Relaxed surfaces of GeS2Li3 (R-3m)

Miller indices refer to the conventional cell with roughly a = 4.1 Å, c = 89.1 Å. A slab's termination, or an adsorbate's site, needn't be the most stable one. Unless it was free, the lattice is the bulk crystal's, which may come from another functional.

A (0001) slab (4 Ge, 12 Li and 8 S atoms), relaxed in r2SCAN:
24
Lattice="4.0726 0 0 -2.0363 3.527 0 0 0 41.6292" pbc="T T F"
Li 0 0 7.22
S 2.036 1.176 7.484
Ge 2.036 1.176 9.722
Ge 0 2.351 10.504
S 0 2.351 12.732
Li 0 0 13.317
Li 0 2.351 15.17
S 0 0 15.903
Li 2.036 1.176 16.725
Li 0 0 18.366
S 2.036 1.176 19.18
Li 0 2.351 19.991
Li 2.036 1.176 21.638
S 0 2.351 22.449
Li 0 0 23.264
Li 0 2.351 24.904
S 0 0 25.726
Li 2.036 1.176 26.459
Li 0 0 28.313
S 2.036 1.176 28.897
Ge 2.036 1.176 31.125
Ge 0 2.351 31.907
S 0 2.351 34.145
Li 0 0 34.41
